Relaxed surfaces of NbMo2O6 (P42/mnm)

Miller indices refer to the conventional cell with roughly a = 4.8 Å, c = 8.6 Å. A slab's termination, or an adsorbate's site, needn't be the most stable one. Unless it was free, the lattice is the bulk crystal's, which may come from another functional.

A (110) slab with H added as an adsorbate (HMo24Nb12O72, net moment 0.4 μB), relaxed in RPBE with the first 66 atoms held:
109
Lattice="7.0182 0 0 0 17.27 0 0 0 24.8695" pbc="T T F"
O 3.509 4.352 6.074
O 3.509 12.987 6.074
O 3.509 1.535 6.251
O 3.509 10.17 6.251
O 3.509 7.157 6.431
O 3.509 15.792 6.431
Nb 3.509 0.119 7.421
Nb 3.509 8.754 7.421
O 1.376 2.944 7.511
O 5.642 2.944 7.511
Mo 3.509 3.189 7.507
O 1.363 5.746 7.549
O 5.656 5.746 7.549
O 1.469 8.618 7.482
O 5.549 8.618 7.482
O 1.376 11.579 7.511
O 5.642 11.579 7.511
Mo 3.509 11.824 7.507
O 1.363 14.381 7.549
O 5.656 14.381 7.549
O 1.469 17.253 7.482
O 5.549 17.253 7.482
Mo 0 1.319 7.721
Mo 3.509 5.612 7.682
Mo 0 9.954 7.721
Mo 3.509 14.247 7.682
Mo 0 7.332 7.809
Mo 0 15.967 7.809
Nb 0 4.324 7.928
Nb 0 12.959 7.928
O 3.509 1.311 9.084
O 3.509 9.946 9.084
O 3.509 4.243 9.21
O 3.509 7.105 9.181
O 3.509 12.878 9.21
O 3.509 15.74 9.181
O 0 1.459 9.61
O 0 10.094 9.61
O 0 7.241 9.688
O 0 15.876 9.688
O 0 4.288 9.793
O 0 12.923 9.793
Nb 0 0.141 11.185
Mo 3.509 1.241 11.185
Mo 0 2.71 11.185
O 2.108 2.759 11.185
O 4.91 2.759 11.185
Nb 3.509 4.317 11.185
O 2.075 5.713 11.185
O 4.944 5.713 11.185
Mo 0 5.847 11.185
Mo 3.509 7.318 11.185
O 1.967 8.584 11.185
O 5.051 8.584 11.185
Nb 0 8.776 11.185
Mo 3.509 9.876 11.185
Mo 0 11.345 11.185
O 2.108 11.394 11.185
O 4.91 11.394 11.185
Nb 3.509 12.952 11.185
O 2.075 14.348 11.185
O 4.944 14.348 11.185
Mo 0 14.482 11.185
Mo 3.509 15.953 11.185
O 1.967 17.219 11.185
O 5.051 17.219 11.185
O 0.001 4.29 12.571
O 7.01 12.913 12.577
O 0.002 7.227 12.683
O 7.015 15.873 12.682
O 0.002 1.448 12.758
O 7.013 10.114 12.773
O 3.51 4.274 13.177
O 3.511 12.882 13.184
O 3.512 15.706 13.192
O 3.51 1.301 13.281
O 3.511 7.168 13.283
O 3.514 10.04 13.315
Nb 0.002 4.379 14.44
Nb 0.004 12.868 14.446
Mo 0.004 7.186 14.548
Mo 0.005 1.29 14.646
Mo 0.005 15.95 14.563
Mo 3.513 5.581 14.734
Mo 0 10.101 14.651
Mo 3.504 14.224 14.695
O 1.375 2.929 14.815
O 5.649 2.929 14.815
Mo 3.508 11.703 14.765
O 1.372 14.342 14.789
O 5.657 14.34 14.826
Nb 3.515 0.099 14.92
Mo 3.51 3.165 14.864
O 1.429 5.728 14.895
O 5.595 5.729 14.895
O 1.457 11.557 14.92
O 1.49 17.224 14.858
O 5.537 17.228 14.859
O 1.378 8.616 14.954
Nb 3.512 8.645 14.958
O 5.645 8.609 14.958
O 5.57 11.57 14.965
O 3.522 15.751 15.921
O 3.509 7.142 16.035
O 3.511 1.505 16.102
O 3.521 10.128 16.062
O 3.513 4.29 16.319
O 3.39 12.996 16.412
H 4.165 13.013 17

A (110) slab with S added as an adsorbate (Mo24Nb12O72S, net moment 1.2 μB), relaxed in RPBE with the first 66 atoms held:
109
Lattice="7.0182 0 0 0 17.27 0 0 0 24.8695" pbc="T T F"
O 3.509 4.352 6.074
O 3.509 12.987 6.074
O 3.509 1.535 6.251
O 3.509 10.17 6.251
O 3.509 7.157 6.431
O 3.509 15.792 6.431
Nb 3.509 0.119 7.421
Nb 3.509 8.754 7.421
O 1.376 2.944 7.511
O 5.642 2.944 7.511
Mo 3.509 3.189 7.507
O 1.363 5.746 7.549
O 5.656 5.746 7.549
O 1.469 8.618 7.482
O 5.549 8.618 7.482
O 1.376 11.579 7.511
O 5.642 11.579 7.511
Mo 3.509 11.824 7.507
O 1.363 14.381 7.549
O 5.656 14.381 7.549
O 1.469 17.253 7.482
O 5.549 17.253 7.482
Mo 0 1.319 7.721
Mo 3.509 5.612 7.682
Mo 0 9.954 7.721
Mo 3.509 14.247 7.682
Mo 0 7.332 7.809
Mo 0 15.967 7.809
Nb 0 4.324 7.928
Nb 0 12.959 7.928
O 3.509 1.311 9.084
O 3.509 9.946 9.084
O 3.509 4.243 9.21
O 3.509 7.105 9.181
O 3.509 12.878 9.21
O 3.509 15.74 9.181
O 0 1.459 9.61
O 0 10.094 9.61
O 0 7.241 9.688
O 0 15.876 9.688
O 0 4.288 9.793
O 0 12.923 9.793
Nb 0 0.141 11.185
Mo 3.509 1.241 11.185
Mo 0 2.71 11.185
O 2.108 2.759 11.185
O 4.91 2.759 11.185
Nb 3.509 4.317 11.185
O 2.075 5.713 11.185
O 4.944 5.713 11.185
Mo 0 5.847 11.185
Mo 3.509 7.318 11.185
O 1.967 8.584 11.185
O 5.051 8.584 11.185
Nb 0 8.776 11.185
Mo 3.509 9.876 11.185
Mo 0 11.345 11.185
O 2.108 11.394 11.185
O 4.91 11.394 11.185
Nb 3.509 12.952 11.185
O 2.075 14.348 11.185
O 4.944 14.348 11.185
Mo 0 14.482 11.185
Mo 3.509 15.953 11.185
O 1.967 17.219 11.185
O 5.051 17.219 11.185
O 0 4.304 12.573
O 0 12.912 12.575
O 0 1.462 12.709
O 0 7.241 12.682
O 0 15.862 12.677
O 0 10.092 12.762
O 3.509 4.242 13.149
O 3.509 1.323 13.196
O 3.509 7.104 13.186
O 3.509 12.865 13.155
O 3.509 15.737 13.169
O 3.509 9.953 13.296
Nb 0 4.31 14.435
Nb 0 12.931 14.44
Mo 0 7.322 14.561
Mo 0 15.994 14.554
Mo 3.509 5.607 14.68
Mo 0 9.941 14.651
Mo 3.509 14.228 14.686
O 1.5 17.244 14.691
O 5.518 17.244 14.691
O 1.364 2.931 14.792
O 5.654 2.931 14.792
Mo 3.509 3.184 14.845
O 1.361 5.738 14.822
O 5.657 5.738 14.822
Mo 3.509 11.802 14.849
O 1.344 14.369 14.778
O 5.674 14.369 14.778
Nb 3.509 0.092 14.862
O 1.47 8.606 14.885
O 5.548 8.606 14.885
O 1.377 11.567 14.869
O 5.642 11.567 14.869
Mo 0 1.264 15.021
Nb 3.509 8.743 14.955
O 3.509 7.144 15.941
O 3.509 15.789 15.899
O 3.509 1.504 16.033
O 3.509 10.159 16.123
O 3.509 4.316 16.283
O 3.509 12.984 16.283
S 0 1.132 17.157

A (110) slab with S added as an adsorbate (Mo24Nb12O72S, net moment 1.1 μB), relaxed in RPBE with the first 66 atoms held:
109
Lattice="7.0182 0 0 0 17.27 0 0 0 24.8695" pbc="T T F"
O 3.509 4.352 6.074
O 3.509 12.987 6.074
O 3.509 1.535 6.251
O 3.509 10.17 6.251
O 3.509 7.157 6.431
O 3.509 15.792 6.431
Nb 3.509 0.119 7.421
Nb 3.509 8.754 7.421
O 1.376 2.944 7.511
O 5.642 2.944 7.511
Mo 3.509 3.189 7.507
O 1.363 5.746 7.549
O 5.656 5.746 7.549
O 1.469 8.618 7.482
O 5.549 8.618 7.482
O 1.376 11.579 7.511
O 5.642 11.579 7.511
Mo 3.509 11.824 7.507
O 1.363 14.381 7.549
O 5.656 14.381 7.549
O 1.469 17.253 7.482
O 5.549 17.253 7.482
Mo 0 1.319 7.721
Mo 3.509 5.612 7.682
Mo 0 9.954 7.721
Mo 3.509 14.247 7.682
Mo 0 7.332 7.809
Mo 0 15.967 7.809
Nb 0 4.324 7.928
Nb 0 12.959 7.928
O 3.509 1.311 9.084
O 3.509 9.946 9.084
O 3.509 4.243 9.21
O 3.509 7.105 9.181
O 3.509 12.878 9.21
O 3.509 15.74 9.181
O 0 1.459 9.61
O 0 10.094 9.61
O 0 7.241 9.688
O 0 15.876 9.688
O 0 4.288 9.793
O 0 12.923 9.793
Nb 0 0.141 11.185
Mo 3.509 1.241 11.185
Mo 0 2.71 11.185
O 2.108 2.759 11.185
O 4.91 2.759 11.185
Nb 3.509 4.317 11.185
O 2.075 5.713 11.185
O 4.944 5.713 11.185
Mo 0 5.847 11.185
Mo 3.509 7.318 11.185
O 1.967 8.584 11.185
O 5.051 8.584 11.185
Nb 0 8.776 11.185
Mo 3.509 9.876 11.185
Mo 0 11.345 11.185
O 2.108 11.394 11.185
O 4.91 11.394 11.185
Nb 3.509 12.952 11.185
O 2.075 14.348 11.185
O 4.944 14.348 11.185
Mo 0 14.482 11.185
Mo 3.509 15.953 11.185
O 1.967 17.219 11.185
O 5.051 17.219 11.185
O 0 4.306 12.565
O 0 12.904 12.576
O 0 1.464 12.703
O 0 7.228 12.686
O 0 15.865 12.666
O 0 10.101 12.772
O 3.51 15.772 13.15
O 3.51 1.325 13.163
O 3.51 4.261 13.161
O 3.509 7.13 13.243
O 3.51 12.862 13.164
O 3.509 9.983 13.342
Nb 0 4.359 14.428
Nb 0.001 12.853 14.444
Mo 0 7.206 14.549
Mo 0.001 15.96 14.542
Mo 0 10.065 14.643
Mo 3.51 5.593 14.707
O 1.355 14.341 14.738
O 5.665 14.34 14.738
O 1.493 17.241 14.657
O 5.527 17.241 14.659
Nb 3.51 0.039 14.829
O 1.361 2.922 14.772
O 5.659 2.923 14.773
Mo 3.51 3.166 14.846
Mo 3.51 11.696 14.773
Mo 3.511 14.143 14.771
O 1.412 5.732 14.886
O 5.608 5.732 14.888
O 1.441 11.53 14.93
O 5.58 11.53 14.932
Mo 0.001 1.268 15.021
O 1.376 8.611 14.99
O 5.641 8.612 14.987
Nb 3.508 8.688 14.997
O 3.51 15.779 15.908
O 3.509 1.473 15.984
O 3.51 7.131 16.007
O 3.509 10.123 16.135
O 3.509 4.27 16.296
O 3.51 13.045 16.273
S 0.002 1.139 17.15
